Relaxed structures: La3Ti2N6

The outermost plane of Ti on both faces of a (101) film of La3Ti2N6 was replaced by V, Cr or Zr. The film has 22 atoms in its cell. They relaxed, at the in-plane lattice that an earlier step gave it.

A (101) film of La3Ti2N6, about 8 Å thick (on the ordered crystal's own axes), relaxed in PBEsol:
22
Lattice="10.4968 0.0004 0 -0.7337 3.855 0 0 0 20.0639" pbc="T T F"
N 8.474 3.61 6.454
Ti 8.373 1.594 6.694
N 6.65 1.266 7.39
La 4.326 0.823 7.626
N 2.049 2.387 7.772
La 0.711 0.135 8.005
N 9.246 1.76 8.363
La 6.906 3.312 8.802
N 4.487 2.851 9.206
Ti 2.657 2.503 9.62
N 2.667 0.508 9.8
N 9.297 3.767 10.264
Ti 9.308 1.771 10.444
N 7.478 1.423 10.858
La 5.059 0.963 11.262
N 2.718 2.515 11.701
La 1.49 0.284 12.059
N 9.915 1.887 12.292
La 7.639 3.451 12.438
N 5.315 3.009 12.673
Ti 3.591 2.681 13.37
N 3.49 0.664 13.609

A (101) film of La3Ti2N6, about 8 Å thick (on the ordered crystal's own axes), with V for the outermost Ti, relaxed in PBEsol:
22
Lattice="10.4968 0.0004 0 -0.7337 3.855 0 0 0 20.1543" pbc="T T F"
N 8.339 3.584 6.522
V 8.364 1.592 6.827
N 6.739 1.283 7.406
La 4.212 0.802 7.631
N 2.244 2.424 7.72
La 0.61 0.116 8.073
N 9.297 1.769 8.34
La 6.924 3.315 8.895
N 4.5 2.854 9.373
Ti 2.653 2.502 9.624
N 2.656 0.506 9.825
N 9.308 3.769 10.329
Ti 9.311 1.772 10.531
N 7.464 1.421 10.782
La 5.041 0.959 11.26
N 2.668 2.505 11.815
La 1.592 0.303 12.081
N 9.721 1.85 12.434
La 7.753 3.473 12.524
N 5.225 2.992 12.748
V 3.601 2.683 13.327
N 3.626 0.69 13.633

A (101) film of La3Ti2N6, about 8 Å thick (on the ordered crystal's own axes), with Cr for the outermost Ti, spin-polarized, relaxed in PBEsol:
22
Lattice="10.4968 0.0004 0 -0.7337 3.855 0 0 0 20.1543" pbc="T T F"
N 8.309 3.579 6.579
Cr 8.345 1.588 6.86
N 6.761 1.287 7.358
La 4.165 0.793 7.607
N 2.291 2.433 7.684
La 0.598 0.114 8.111
N 9.27 1.764 8.39
La 6.939 3.318 8.927
N 4.513 2.856 9.406
Ti 2.648 2.501 9.631
N 2.636 0.502 9.767
N 9.329 3.773 10.388
Ti 9.316 1.773 10.523
N 7.452 1.418 10.748
La 5.025 0.956 11.227
N 2.694 2.51 11.764
La 1.603 0.305 12.043
N 9.673 1.841 12.47
La 7.8 3.482 12.547
N 5.203 2.988 12.796
Cr 3.619 2.686 13.294
N 3.656 0.696 13.575

A (101) film of La3Ti2N6, about 8 Å thick (on the ordered crystal's own axes), with Zr for the outermost Ti, relaxed in PBEsol:
22
Lattice="10.4968 0.0004 0 -0.7337 3.855 0 0 0 20.1543" pbc="T T F"
N 8.729 3.659 6.278
Zr 8.407 1.6 6.512
N 6.583 1.253 7.394
La 4.288 0.816 7.675
N 2.144 2.405 7.828
La 0.714 0.136 8.054
N 9.296 1.769 8.363
La 6.876 3.306 8.849
N 4.512 2.856 9.364
Ti 2.674 2.506 9.719
N 2.671 0.508 9.852
N 9.294 3.766 10.303
Ti 9.291 1.768 10.435
N 7.453 1.418 10.79
La 5.089 0.968 11.305
N 2.669 2.505 11.791
La 1.488 0.283 12.1
N 9.821 1.869 12.327
La 7.677 3.458 12.48
N 5.382 3.022 12.76
Zr 3.558 2.674 13.642
N 3.236 0.616 13.876
